Relaxed structures from a DFT study of these cases:
- a 2-atom Rh cluster on bare RuO2(110)
- a single Rh adatom on bare RuO2(110)
- a 3-atom Rh cluster on bare RuO2(110)
- a 4-atom Rh cluster on bare RuO2(110)
- a 5-atom Rh cluster on bare RuO2(110)
- a 6-atom Rh cluster on bare RuO2(110)

They can include metastable forms and reference structures, such as a clean host or a free molecule. Learned potentials proposed many of the starting structures, and made any amorphous part.

A slab (O72Rh3Ru36, net moment 6 μB), relaxed in RPBE with the first 36 atoms held:
111
Lattice="11.253 0 0 -4.1649 10.4539 0 0 0 27.3" pbc="T T F"
O 0 0 2
O 8.684 1.742 2
O 6.114 3.484 2
O 3.544 5.227 2
O 0.975 6.969 2
O -1.595 8.711 2
O 2.367 0.725 3.229
Ru 4.342 0.871 3.229
Ru 9.968 0.871 3.229
O 6.316 1.017 3.229
O -0.202 2.467 3.229
Ru 1.772 2.613 3.229
Ru 7.399 2.613 3.229
O 3.747 2.759 3.229
O 8.481 4.21 3.229
Ru -0.797 4.356 3.229
Ru 4.829 4.356 3.229
O 1.177 4.502 3.229
O 5.912 5.952 3.229
Ru 2.259 6.098 3.229
Ru 7.886 6.098 3.229
O -1.393 6.244 3.229
O 3.342 7.694 3.229
Ru -0.31 7.84 3.229
Ru 5.316 7.84 3.229
O 7.291 7.986 3.229
O 0.772 9.437 3.229
Ru -2.88 9.582 3.229
Ru 2.747 9.582 3.229
O 4.721 9.728 3.229
O 0 0 4.457
O 8.684 1.742 4.457
O 6.114 3.484 4.457
O 3.544 5.227 4.457
O 0.975 6.969 4.457
O -1.595 8.711 4.457
O 4.338 0.87 5.143
O 1.772 2.613 5.145
O -0.794 4.356 5.143
O 7.885 6.103 5.148
O 2.747 9.577 5.147
O 5.316 7.84 5.152
Ru 5.625 0.004 6.381
O 1.967 0.141 6.443
O 6.715 1.605 6.441
Ru 3.055 1.74 6.389
O -0.599 1.885 6.436
O 4.143 3.341 6.435
Ru 0.489 3.487 6.389
O 8.083 3.621 6.443
O 1.577 5.085 6.442
Ru -2.081 5.223 6.383
O 5.517 5.371 6.44
O -0.995 6.83 6.442
Ru 6.591 6.979 6.406
O 2.947 7.107 6.448
O 7.685 8.573 6.448
Ru 4.042 8.7 6.406
O 0.375 8.85 6.442
O 5.116 10.309 6.44
Ru 11.249 0.001 6.47
Ru 8.685 1.74 6.476
Ru 6.112 3.486 6.476
Ru 3.549 5.224 6.468
Ru 0.976 6.966 6.475
Ru -1.597 8.714 6.474
O 7.889 6.093 7.63
O 2.744 9.588 7.628
O 4.336 0.872 7.655
O 1.772 2.613 7.657
O -0.791 4.354 7.656
O 5.317 7.841 7.709
O 11.235 0.004 8.432
O 8.685 1.743 8.444
O 6.11 3.48 8.444
O 3.56 5.219 8.431
O 0.957 6.964 8.449
O -1.579 8.714 8.449
Ru 1.771 2.613 9.545
Ru 7.9 6.071 9.519
Ru 2.73 9.606 9.516
Ru 4.33 0.889 9.554
Ru -0.786 4.336 9.555
O 2.37 0.752 9.728
O 6.288 1.014 9.694
O 8.508 4.209 9.692
O 1.174 4.473 9.73
O 5.961 5.956 9.733
Ru 2.259 6.072 9.745
O -1.403 6.204 9.739
O 3.312 7.736 9.676
O 7.32 7.941 9.685
O 0.782 9.474 9.735
Ru -2.878 9.607 9.745
O 4.668 9.721 9.738
Ru 9.968 0.844 9.804
O -0.172 2.47 9.752
Ru 7.398 2.612 9.753
O 3.715 2.753 9.754
Ru 4.827 4.381 9.802
Ru -0.31 7.839 9.804
Ru 5.313 7.838 9.755
O 8.691 1.745 10.877
O 6.105 3.481 10.874
O 0.958 6.956 10.905
O -1.576 8.724 10.906
O 11.219 0.017 11.136
O 3.579 5.213 11.138
Rh 3.889 7.058 11.775
Rh 6.764 8.611 11.756
Rh 5.362 7.786 13.42

A slab (O72Rh4Ru36, net moment 2.5 μB), relaxed in PBEsol with the first 36 atoms held:
112
Lattice="11.253 0 0 -4.1649 10.4539 0 0 0 27.3" pbc="T T F"
O 0 0 2
O 8.684 1.742 2
O 6.114 3.484 2
O 3.544 5.227 2
O 0.975 6.969 2
O -1.595 8.711 2
O 2.367 0.725 3.229
Ru 4.342 0.871 3.229
Ru 9.968 0.871 3.229
O 6.316 1.017 3.229
O -0.202 2.467 3.229
Ru 1.772 2.613 3.229
Ru 7.399 2.613 3.229
O 3.747 2.759 3.229
O 8.481 4.21 3.229
Ru -0.797 4.356 3.229
Ru 4.829 4.356 3.229
O 1.177 4.502 3.229
O 5.912 5.952 3.229
Ru 2.259 6.098 3.229
Ru 7.886 6.098 3.229
O -1.393 6.244 3.229
O 3.342 7.694 3.229
Ru -0.31 7.84 3.229
Ru 5.316 7.84 3.229
O 7.291 7.986 3.229
O 0.772 9.437 3.229
Ru -2.88 9.582 3.229
Ru 2.747 9.582 3.229
O 4.721 9.728 3.229
O 0 0 4.457
O 8.684 1.742 4.457
O 6.114 3.484 4.457
O 3.544 5.227 4.457
O 0.975 6.969 4.457
O -1.595 8.711 4.457
O 4.347 0.867 5.111
O 1.783 2.604 5.107
O -0.796 4.357 5.114
O 7.885 6.097 5.114
O 5.306 7.849 5.107
O 2.741 9.586 5.111
Ru 5.627 0 6.329
Ru 3.064 1.735 6.316
Ru 0.489 3.483 6.316
Ru -2.082 5.227 6.322
Ru 6.599 6.971 6.316
Ru 4.024 8.718 6.316
Ru 0 0 6.39
O 1.968 0.135 6.369
O 6.713 1.605 6.373
Ru 8.68 1.744 6.399
O -0.604 1.88 6.372
O 4.142 3.349 6.369
Ru 6.112 3.484 6.388
O 8.082 3.625 6.366
O 1.576 5.088 6.371
Ru 3.544 5.227 6.403
O 5.513 5.366 6.371
O -0.994 6.828 6.366
Ru 0.977 6.969 6.388
O 2.946 7.105 6.369
O 7.693 8.573 6.372
Ru -1.591 8.709 6.398
O 0.376 8.849 6.373
O 5.12 10.318 6.369
O 1.777 2.608 7.522
O -0.768 4.324 7.541
O 7.857 6.13 7.541
O 5.312 7.846 7.522
O 4.348 0.864 7.557
O 2.741 9.589 7.557
O 0 0 8.32
O 8.676 1.697 8.326
O 6.071 3.466 8.309
O 3.544 5.227 8.34
O 1.018 6.988 8.31
O -1.587 8.756 8.326
O 8.453 4.197 9.146
O -1.364 6.257 9.146
Ru 4.352 0.861 9.429
Ru 1.781 2.604 9.383
Ru 5.308 7.849 9.383
Ru 2.736 9.592 9.429
O -0.168 2.493 9.549
Ru -0.855 4.372 9.498
Ru 7.943 6.081 9.498
O 7.256 7.96 9.549
O 2.389 0.743 9.57
Ru 9.987 0.871 9.588
O 6.307 1.017 9.62
Ru 7.378 2.634 9.55
O 3.747 2.73 9.58
O 1.162 4.449 9.558
Ru 4.843 4.368 9.607
O 5.927 6.004 9.558
Ru 2.245 6.086 9.607
O 3.342 7.723 9.579
Ru -0.29 7.819 9.55
O 0.782 9.436 9.62
Ru -2.899 9.583 9.588
O 4.699 9.71 9.57
O 0 0 10.686
O 3.544 5.227 10.668
O 8.805 1.871 10.772
O 6.268 3.699 10.826
O 0.82 6.754 10.826
O -1.717 8.582 10.772
Rh 9.269 3.564 11.674
Rh 7.48 5.095 11.73
Rh -0.391 5.358 11.73
Rh -2.181 6.889 11.674

A slab (O72Rh4Ru36, net moment 2.4 μB), relaxed in PBEsol with the first 36 atoms held:
112
Lattice="11.253 0 0 -4.1649 10.4539 0 0 0 27.3" pbc="T T F"
O 0 0 2
O 8.684 1.742 2
O 6.114 3.484 2
O 3.544 5.227 2
O 0.975 6.969 2
O -1.595 8.711 2
O 2.367 0.725 3.229
Ru 4.342 0.871 3.229
Ru 9.968 0.871 3.229
O 6.316 1.017 3.229
O -0.202 2.467 3.229
Ru 1.772 2.613 3.229
Ru 7.399 2.613 3.229
O 3.747 2.759 3.229
O 8.481 4.21 3.229
Ru -0.797 4.356 3.229
Ru 4.829 4.356 3.229
O 1.177 4.502 3.229
O 5.912 5.952 3.229
Ru 2.259 6.098 3.229
Ru 7.886 6.098 3.229
O -1.393 6.244 3.229
O 3.342 7.694 3.229
Ru -0.31 7.84 3.229
Ru 5.316 7.84 3.229
O 7.291 7.986 3.229
O 0.772 9.437 3.229
Ru -2.88 9.582 3.229
Ru 2.747 9.582 3.229
O 4.721 9.728 3.229
O 0 0 4.457
O 8.684 1.742 4.457
O 6.114 3.484 4.457
O 3.544 5.227 4.457
O 0.975 6.969 4.457
O -1.595 8.711 4.457
O 4.347 0.875 5.109
O 1.76 2.625 5.103
O -0.799 4.365 5.109
O 7.897 6.101 5.109
O 5.329 7.841 5.107
O 2.75 9.583 5.115
Ru 5.632 0.003 6.321
Ru 3.055 1.744 6.303
Ru 0.48 3.493 6.31
Ru -2.078 5.232 6.325
Ru 6.614 6.971 6.311
Ru 4.029 8.712 6.32
Ru 0.001 0.004 6.394
O 1.972 0.136 6.369
O 6.715 1.605 6.374
Ru 8.682 1.748 6.399
O -0.601 1.883 6.364
O 4.148 3.347 6.372
Ru 6.117 3.489 6.388
O 8.085 3.629 6.366
O 1.583 5.091 6.378
Ru 3.552 5.229 6.403
O 5.517 5.37 6.361
O -0.986 6.835 6.384
Ru 0.982 6.972 6.391
O 2.95 7.107 6.366
O 7.697 8.579 6.38
Ru -1.585 8.713 6.407
O 0.383 8.853 6.37
O 5.115 10.323 6.382
O 4.304 0.871 7.524
O 1.765 2.622 7.51
O 5.329 7.839 7.512
O -0.803 4.362 7.551
O 7.898 6.1 7.551
O 2.755 9.554 7.559
O 0.028 0.026 8.321
O 8.725 1.784 8.328
O 6.128 3.54 8.309
O 3.575 5.256 8.34
O 1.001 6.971 8.319
O -1.581 8.713 8.345
O 6.323 1.058 9.227
Ru 4.345 0.971 9.441
Ru 1.751 2.671 9.372
Ru -0.803 4.375 9.421
Ru 7.913 6.113 9.423
Ru 5.368 7.856 9.369
O 3.704 2.805 9.498
O 0.777 9.495 9.538
Ru 2.778 9.639 9.518
O 4.757 9.71 9.495
O 2.374 0.827 9.561
Ru 9.994 0.877 9.587
O -0.196 2.516 9.579
Ru 7.388 2.64 9.553
O 8.485 4.239 9.617
Ru 4.856 4.367 9.61
O 1.155 4.533 9.574
O 5.968 5.983 9.591
Ru 2.296 6.133 9.61
O -1.381 6.234 9.607
O 3.428 7.73 9.557
Ru -0.279 7.799 9.571
O 7.317 7.986 9.558
Ru -2.861 9.636 9.601
O 0.008 0.007 10.687
O 3.569 5.245 10.675
O 8.605 1.585 10.784
O 5.974 3.257 10.843
O 1.176 7.177 10.84
O -1.546 8.832 10.789
Rh 0.08 9.817 11.43
Rh 7.308 0.458 11.734
Rh 5.253 1.574 11.758
Rh 2.215 8.711 11.767

A slab (O72Rh4Ru36, net moment 2.6 μB), relaxed in PBEsol with the first 36 atoms held:
112
Lattice="11.253 0 0 -4.1649 10.4539 0 0 0 27.3" pbc="T T F"
O 0 0 2
O 8.684 1.742 2
O 6.114 3.484 2
O 3.544 5.227 2
O 0.975 6.969 2
O -1.595 8.711 2
O 2.367 0.725 3.229
Ru 4.342 0.871 3.229
Ru 9.968 0.871 3.229
O 6.316 1.017 3.229
O -0.202 2.467 3.229
Ru 1.772 2.613 3.229
Ru 7.399 2.613 3.229
O 3.747 2.759 3.229
O 8.481 4.21 3.229
Ru -0.797 4.356 3.229
Ru 4.829 4.356 3.229
O 1.177 4.502 3.229
O 5.912 5.952 3.229
Ru 2.259 6.098 3.229
Ru 7.886 6.098 3.229
O -1.393 6.244 3.229
O 3.342 7.694 3.229
Ru -0.31 7.84 3.229
Ru 5.316 7.84 3.229
O 7.291 7.986 3.229
O 0.772 9.437 3.229
Ru -2.88 9.582 3.229
Ru 2.747 9.582 3.229
O 4.721 9.728 3.229
O 0 0 4.457
O 8.684 1.742 4.457
O 6.114 3.484 4.457
O 3.544 5.227 4.457
O 0.975 6.969 4.457
O -1.595 8.711 4.457
O 4.342 0.876 5.108
O 1.759 2.624 5.106
O -0.803 4.357 5.111
O 7.888 6.094 5.112
O 5.328 7.832 5.107
O 2.753 9.582 5.11
Ru 5.632 0.005 6.312
Ru 3.054 1.749 6.307
Ru 0.479 3.486 6.316
Ru -2.082 5.228 6.33
Ru 6.605 6.962 6.318
Ru 4.038 8.709 6.313
O 1.972 0.14 6.361
O 6.718 1.607 6.374
Ru 8.688 1.74 6.401
O -0.598 1.875 6.377
O 4.144 3.349 6.377
Ru 6.113 3.487 6.399
O 8.084 3.621 6.38
O 1.575 5.087 6.37
Ru 3.542 5.229 6.404
O 5.509 5.365 6.373
O -0.995 6.834 6.375
Ru 0.976 6.969 6.389
O 2.942 7.109 6.365
O 7.686 8.572 6.368
Ru -1.597 8.716 6.385
O 0.376 8.853 6.365
O 5.123 10.315 6.38
Ru -4.16 10.451 6.408
O 4.314 0.886 7.517
O 1.763 2.611 7.528
O 5.319 7.832 7.535
O 2.769 9.561 7.525
O -0.808 4.355 7.553
O 7.887 6.088 7.553
O 8.736 1.748 8.327
O 6.107 3.536 8.323
O 3.534 5.26 8.335
O 0.99 6.931 8.307
O -1.634 8.716 8.299
O -4.128 10.447 8.343
O 6.326 1.032 9.202
O 0.756 9.421 9.277
Ru 4.358 0.905 9.445
Ru 1.75 2.633 9.396
Ru -0.81 4.346 9.425
Ru 7.879 6.084 9.423
Ru 5.344 7.829 9.404
Ru 7.391 2.6 9.542
O 3.703 2.758 9.527
Ru -0.359 7.784 9.538
Ru 2.763 9.608 9.457
O 4.732 9.684 9.543
O 2.398 0.786 9.588
Ru 9.991 0.84 9.607
O -0.202 2.487 9.602
O 8.478 4.204 9.606
Ru 4.799 4.365 9.603
O 1.141 4.502 9.593
O 5.929 5.961 9.604
O -1.416 6.215 9.551
Ru 2.251 6.153 9.629
O 3.385 7.743 9.598
O 7.311 7.954 9.609
Ru -2.806 9.591 9.642
O 3.525 5.244 10.677
O 1.014 7.141 10.747
O -4.129 10.445 10.673
O 8.53 1.532 10.806
O 5.979 3.276 10.806
O -1.396 8.855 10.802
Rh 0.843 9.637 11.301
Rh 7.277 0.312 11.717
Rh 5.279 1.683 11.709
Rh 5.647 0.071 13.524

A slab (O72Rh4Ru36, net moment 3.6 μB), relaxed in PBEsol with the first 36 atoms held:
112
Lattice="11.253 0 0 -4.1649 10.4539 0 0 0 27.3" pbc="T T F"
O 0 0 2
O 8.684 1.742 2
O 6.114 3.484 2
O 3.544 5.227 2
O 0.975 6.969 2
O -1.595 8.711 2
O 2.367 0.725 3.229
Ru 4.342 0.871 3.229
Ru 9.968 0.871 3.229
O 6.316 1.017 3.229
O -0.202 2.467 3.229
Ru 1.772 2.613 3.229
Ru 7.399 2.613 3.229
O 3.747 2.759 3.229
O 8.481 4.21 3.229
Ru -0.797 4.356 3.229
Ru 4.829 4.356 3.229
O 1.177 4.502 3.229
O 5.912 5.952 3.229
Ru 2.259 6.098 3.229
Ru 7.886 6.098 3.229
O -1.393 6.244 3.229
O 3.342 7.694 3.229
Ru -0.31 7.84 3.229
Ru 5.316 7.84 3.229
O 7.291 7.986 3.229
O 0.772 9.437 3.229
Ru -2.88 9.582 3.229
Ru 2.747 9.582 3.229
O 4.721 9.728 3.229
O 0 0 4.457
O 8.684 1.742 4.457
O 6.114 3.484 4.457
O 3.544 5.227 4.457
O 0.975 6.969 4.457
O -1.595 8.711 4.457
O 4.343 0.872 5.113
O 1.771 2.613 5.113
O -0.807 4.365 5.106
O 7.881 6.102 5.11
O 5.322 7.836 5.11
O 2.756 9.573 5.106
Ru 3.057 1.742 6.32
Ru 0.487 3.486 6.316
Ru 9.164 5.234 6.315
Ru 6.601 6.969 6.328
Ru 4.038 8.705 6.315
Ru 1.462 10.452 6.315
Ru 11.25 -0.001 6.389
O 1.968 0.141 6.362
O 6.715 1.603 6.37
Ru 8.684 1.742 6.407
O -0.601 1.881 6.37
O 4.146 3.343 6.362
Ru 6.117 3.485 6.389
O 8.086 3.62 6.368
O 1.58 5.089 6.373
Ru 3.55 5.225 6.402
O 5.516 5.364 6.373
O -0.993 6.834 6.369
Ru 0.975 6.969 6.394
O 2.942 7.104 6.37
O 7.686 8.574 6.373
Ru -1.6 8.713 6.402
O 0.369 8.85 6.373
O 5.116 10.319 6.368
O 4.37 0.84 7.539
O 1.745 2.644 7.539
O -0.801 4.36 7.519
O 2.75 9.578 7.519
O 7.881 6.105 7.554
O 5.321 7.833 7.554
O 8.684 1.742 8.341
O 6.163 3.507 8.306
O 3.556 5.276 8.326
O 0.975 6.969 8.32
O -1.606 8.662 8.326
O 7.039 10.431 8.306
O 2.33 0.701 9.114
O 3.784 2.783 9.113
Ru -0.797 4.359 9.38
Ru 7.878 6.106 9.429
Ru 5.324 7.832 9.429
Ru 2.746 9.579 9.38
Ru 4.263 0.899 9.506
Ru 1.851 2.586 9.506
O 1.15 4.47 9.549
O 0.8 9.468 9.549
Ru 9.983 0.879 9.607
O 6.291 0.969 9.558
O -0.176 2.515 9.558
Ru 7.385 2.605 9.607
O 8.489 4.238 9.574
Ru 4.858 4.339 9.551
O 5.923 5.954 9.615
Ru 2.241 6.101 9.588
O -1.409 6.219 9.565
O 3.359 7.719 9.565
Ru -0.292 7.837 9.588
O 7.28 7.984 9.615
Ru -2.909 9.598 9.551
O 4.714 9.7 9.574
O 8.684 1.742 10.663
O 0.975 6.969 10.687
O 0.149 0.209 10.826
O 5.966 3.275 10.826
O 3.429 5.103 10.762
O -1.48 8.835 10.761
Rh 3.16 0.078 11.656
Rh 1.363 1.606 11.723
Rh 4.751 1.879 11.723
Rh 2.954 3.407 11.655

A slab (O72Rh4Ru36, net moment 3.7 μB), relaxed in PBEsol with the first 36 atoms held:
112
Lattice="11.253 0 0 -4.1649 10.4539 0 0 0 27.3" pbc="T T F"
O 0 0 2
O 8.684 1.742 2
O 6.114 3.484 2
O 3.544 5.227 2
O 0.975 6.969 2
O -1.595 8.711 2
O 2.367 0.725 3.229
Ru 4.342 0.871 3.229
Ru 9.968 0.871 3.229
O 6.316 1.017 3.229
O -0.202 2.467 3.229
Ru 1.772 2.613 3.229
Ru 7.399 2.613 3.229
O 3.747 2.759 3.229
O 8.481 4.21 3.229
Ru -0.797 4.356 3.229
Ru 4.829 4.356 3.229
O 1.177 4.502 3.229
O 5.912 5.952 3.229
Ru 2.259 6.098 3.229
Ru 7.886 6.098 3.229
O -1.393 6.244 3.229
O 3.342 7.694 3.229
Ru -0.31 7.84 3.229
Ru 5.316 7.84 3.229
O 7.291 7.986 3.229
O 0.772 9.437 3.229
Ru -2.88 9.582 3.229
Ru 2.747 9.582 3.229
O 4.721 9.728 3.229
O 0 0 4.457
O 8.684 1.742 4.457
O 6.114 3.484 4.457
O 3.544 5.227 4.457
O 0.975 6.969 4.457
O -1.595 8.711 4.457
O 4.344 0.876 5.111
O 1.78 2.614 5.11
O -0.782 4.342 5.103
O 7.883 6.095 5.105
O 5.306 7.843 5.111
O 2.74 9.593 5.109
Ru 5.626 0.006 6.318
Ru 3.06 1.743 6.328
Ru 0.499 3.483 6.313
Ru -2.08 5.219 6.298
Ru 6.594 6.967 6.31
Ru 4.028 8.714 6.319
Ru 0.006 -0.001 6.395
O 1.975 0.135 6.371
O 6.719 1.604 6.37
Ru 8.687 1.74 6.402
O -0.598 1.88 6.371
O 4.143 3.351 6.381
Ru 6.115 3.483 6.4
O 8.084 3.62 6.372
O 1.572 5.097 6.382
Ru 3.539 5.232 6.408
O 5.509 5.364 6.374
O -0.997 6.827 6.352
Ru 0.967 6.974 6.416
O 2.938 7.111 6.385
O 7.688 8.569 6.361
Ru -1.59 8.706 6.379
O 0.378 8.853 6.365
O 5.127 10.314 6.371
O -0.788 4.359 7.515
O 7.913 6.083 7.507
O 5.294 7.863 7.536
O 2.744 9.589 7.542
O 4.344 0.882 7.552
O 1.785 2.61 7.551
O -0.002 0.035 8.313
O 8.687 1.697 8.328
O 6.112 3.429 8.317
O 3.485 5.231 8.336
O -1.567 8.704 8.289
O 0.931 6.988 8.351
O 5.901 5.93 9.207
O 7.31 7.986 9.309
Ru 4.345 0.878 9.42
Ru 1.787 2.614 9.425
Ru -0.779 4.333 9.38
Ru 7.866 6.042 9.43
Ru 2.715 9.586 9.415
O 8.518 4.196 9.497
Ru 4.832 4.363 9.539
Ru 5.304 7.811 9.474
O 2.399 0.745 9.56
Ru 9.967 0.831 9.61
O 6.296 0.999 9.604
O -0.17 2.476 9.561
Ru 7.416 2.592 9.597
O 3.749 2.763 9.604
O 1.175 4.476 9.594
Ru 2.221 6.136 9.612
O -1.429 6.172 9.572
O 3.325 7.739 9.558
O 0.739 9.469 9.625
Ru -2.818 9.612 9.552
O 4.68 9.678 9.612
Ru -0.424 7.836 9.661
O 8.71 1.742 10.681
O 0.912 6.982 10.67
O 7.093 10.386 10.677
O 6.241 3.676 10.802
O 3.715 5.441 10.789
O -1.873 8.507 10.9
Rh 7.367 7.684 11.325
Rh 6.98 5.23 11.706
Rh 5.005 6.634 11.726
Rh 6.616 6.888 13.527

A slab (O72Rh4Ru36, net moment 3.7 μB), relaxed in PBEsol with the first 36 atoms held:
112
Lattice="11.253 0 0 -4.1649 10.4539 0 0 0 27.3" pbc="T T F"
O 0 0 2
O 8.684 1.742 2
O 6.114 3.484 2
O 3.544 5.227 2
O 0.975 6.969 2
O -1.595 8.711 2
O 2.367 0.725 3.229
Ru 4.342 0.871 3.229
Ru 9.968 0.871 3.229
O 6.316 1.017 3.229
O -0.202 2.467 3.229
Ru 1.772 2.613 3.229
Ru 7.399 2.613 3.229
O 3.747 2.759 3.229
O 8.481 4.21 3.229
Ru -0.797 4.356 3.229
Ru 4.829 4.356 3.229
O 1.177 4.502 3.229
O 5.912 5.952 3.229
Ru 2.259 6.098 3.229
Ru 7.886 6.098 3.229
O -1.393 6.244 3.229
O 3.342 7.694 3.229
Ru -0.31 7.84 3.229
Ru 5.316 7.84 3.229
O 7.291 7.986 3.229
O 0.772 9.437 3.229
Ru -2.88 9.582 3.229
Ru 2.747 9.582 3.229
O 4.721 9.728 3.229
O 0 0 4.457
O 8.684 1.742 4.457
O 6.114 3.484 4.457
O 3.544 5.227 4.457
O 0.975 6.969 4.457
O -1.595 8.711 4.457
O 4.323 0.876 5.103
O 1.766 2.617 5.109
O -0.797 4.354 5.11
O 7.896 6.093 5.108
O 5.319 7.828 5.11
O 2.744 9.576 5.105
Ru 3.049 1.748 6.31
Ru 0.484 3.484 6.325
Ru -2.079 5.224 6.316
Ru 6.602 6.965 6.316
Ru 4.029 8.702 6.311
Ru 1.457 10.451 6.299
Ru 11.248 0 6.397
O 1.965 0.136 6.375
O 6.711 1.598 6.353
Ru 8.676 1.739 6.388
O -0.607 1.879 6.378
O 4.149 3.344 6.377
Ru 6.118 3.476 6.413
O 8.082 3.621 6.374
O 1.576 5.085 6.376
Ru 3.546 5.222 6.408
O 5.514 5.358 6.387
O -0.998 6.83 6.363
Ru 0.97 6.967 6.397
O 2.942 7.102 6.376
O 7.685 8.576 6.367
Ru -1.599 8.71 6.402
O 0.372 8.847 6.374
O 5.114 10.31 6.361
O 4.34 0.878 7.508
O 1.763 2.621 7.548
O -0.792 4.357 7.549
O 7.892 6.098 7.538
O 5.345 7.836 7.528
O 2.735 9.61 7.517
O 8.661 1.73 8.303
O 3.559 5.171 8.336
O 0.919 6.939 8.312
O -1.644 8.682 8.326
O -4.147 10.451 8.317
O 6.132 3.44 8.35
O 3.32 7.674 9.21
Ru 4.304 0.873 9.369
Ru 1.758 2.62 9.423
Ru -0.799 4.346 9.415
Ru 7.898 6.052 9.411
Ru 2.686 9.535 9.443
O 4.711 9.703 9.45
O 2.36 0.749 9.546
O 5.961 5.93 9.529
Ru 2.25 6.102 9.538
Ru 5.303 7.798 9.455
O 0.734 9.458 9.479
Ru 9.974 0.912 9.568
O 6.245 0.955 9.566
O -0.201 2.493 9.56
O 3.712 2.743 9.594
O 8.513 4.176 9.611
Ru 4.866 4.33 9.612
O 1.171 4.497 9.602
O -1.404 6.204 9.609
Ru -0.336 7.834 9.599
O 7.257 7.916 9.612
Ru -2.909 9.556 9.609
Ru 7.412 2.508 9.655
O 11.236 0.004 10.668
O 6.135 3.435 10.676
O -1.599 8.729 10.685
O 3.676 5.47 10.779
O 1.105 7.159 10.817
O 8.56 1.43 10.911
Rh 4.261 9.895 11.434
Rh 4.278 7.15 11.673
Rh 2.232 8.452 11.728
Rh 4.005 8.746 13.503

A slab (O72Rh4Ru36, net moment 2.9 μB), relaxed in r2SCAN+rVV10 with the first 36 atoms held:
112
Lattice="11.253 0 0 -4.1649 10.4539 0 0 0 27.3" pbc="T T F"
O 0 0 2
O 8.684 1.742 2
O 6.114 3.484 2
O 3.544 5.227 2
O 0.975 6.969 2
O -1.595 8.711 2
O 2.367 0.725 3.229
Ru 4.342 0.871 3.229
Ru 9.968 0.871 3.229
O 6.316 1.017 3.229
O -0.202 2.467 3.229
Ru 1.772 2.613 3.229
Ru 7.399 2.613 3.229
O 3.747 2.759 3.229
O 8.481 4.21 3.229
Ru -0.797 4.356 3.229
Ru 4.829 4.356 3.229
O 1.177 4.502 3.229
O 5.912 5.952 3.229
Ru 2.259 6.098 3.229
Ru 7.886 6.098 3.229
O -1.393 6.244 3.229
O 3.342 7.694 3.229
Ru -0.31 7.84 3.229
Ru 5.316 7.84 3.229
O 7.291 7.986 3.229
O 0.772 9.437 3.229
Ru -2.88 9.582 3.229
Ru 2.747 9.582 3.229
O 4.721 9.728 3.229
O 0 0 4.457
O 8.684 1.742 4.457
O 6.114 3.484 4.457
O 3.544 5.227 4.457
O 0.975 6.969 4.457
O -1.595 8.711 4.457
O 4.343 0.872 5.104
O 1.771 2.613 5.104
O -0.804 4.361 5.098
O 7.883 6.1 5.102
O 5.319 7.838 5.102
O 2.753 9.577 5.098
Ru 5.623 0.003 6.329
Ru 3.057 1.742 6.339
Ru 0.491 3.481 6.329
Ru 9.166 5.23 6.327
Ru 6.601 6.969 6.335
Ru 4.036 8.708 6.327
O 1.974 0.145 6.376
O 6.711 1.597 6.38
Ru 8.684 1.742 6.418
O -0.597 1.887 6.38
O 4.14 3.338 6.376
Ru 6.115 3.486 6.41
O 8.092 3.63 6.378
O 1.569 5.083 6.379
Ru 3.544 5.228 6.414
O 5.519 5.375 6.38
O -0.998 6.821 6.377
Ru 0.975 6.969 6.415
O 2.947 7.117 6.377
O 7.683 8.563 6.38
Ru -1.595 8.71 6.414
O 0.38 8.855 6.379
O 5.111 10.308 6.378
Ru 7.087 10.452 6.41
O 4.366 0.842 7.563
O 1.748 2.642 7.563
O -0.803 4.363 7.563
O 7.882 6.102 7.586
O 5.32 7.835 7.586
O 2.752 9.575 7.563
O 6.151 3.509 8.329
O 3.542 5.27 8.338
O -1.593 8.668 8.338
O 7.052 10.429 8.329
O 8.683 1.742 8.359
O 0.974 6.969 8.36
O 2.357 0.72 9.274
O 3.757 2.764 9.274
Ru -0.814 4.366 9.413
Ru 7.878 6.105 9.441
Ru 5.325 7.833 9.441
Ru 2.763 9.572 9.413
Ru 4.321 0.884 9.512
Ru 1.793 2.6 9.512
Ru 9.976 0.883 9.645
O 6.327 0.977 9.594
O -0.213 2.507 9.593
Ru 7.39 2.601 9.646
O 8.469 4.233 9.646
Ru 4.827 4.34 9.558
O 1.141 4.489 9.617
O 0.808 9.449 9.618
Ru -2.877 9.598 9.558
O 4.733 9.705 9.646
O 5.912 5.949 9.684
Ru 2.244 6.084 9.656
O -1.417 6.244 9.66
O 3.367 7.695 9.659
Ru -0.295 7.854 9.656
O 7.29 7.989 9.684
O 8.684 1.742 10.755
O 0.974 6.969 10.768
O 0.141 0.194 10.862
O 5.973 3.29 10.862
O 3.427 5.067 10.86
O -1.478 8.87 10.862
Rh 1.327 1.558 11.823
Rh 4.785 1.926 11.824
Rh 3.208 0.099 11.865
Rh 2.904 3.385 11.862
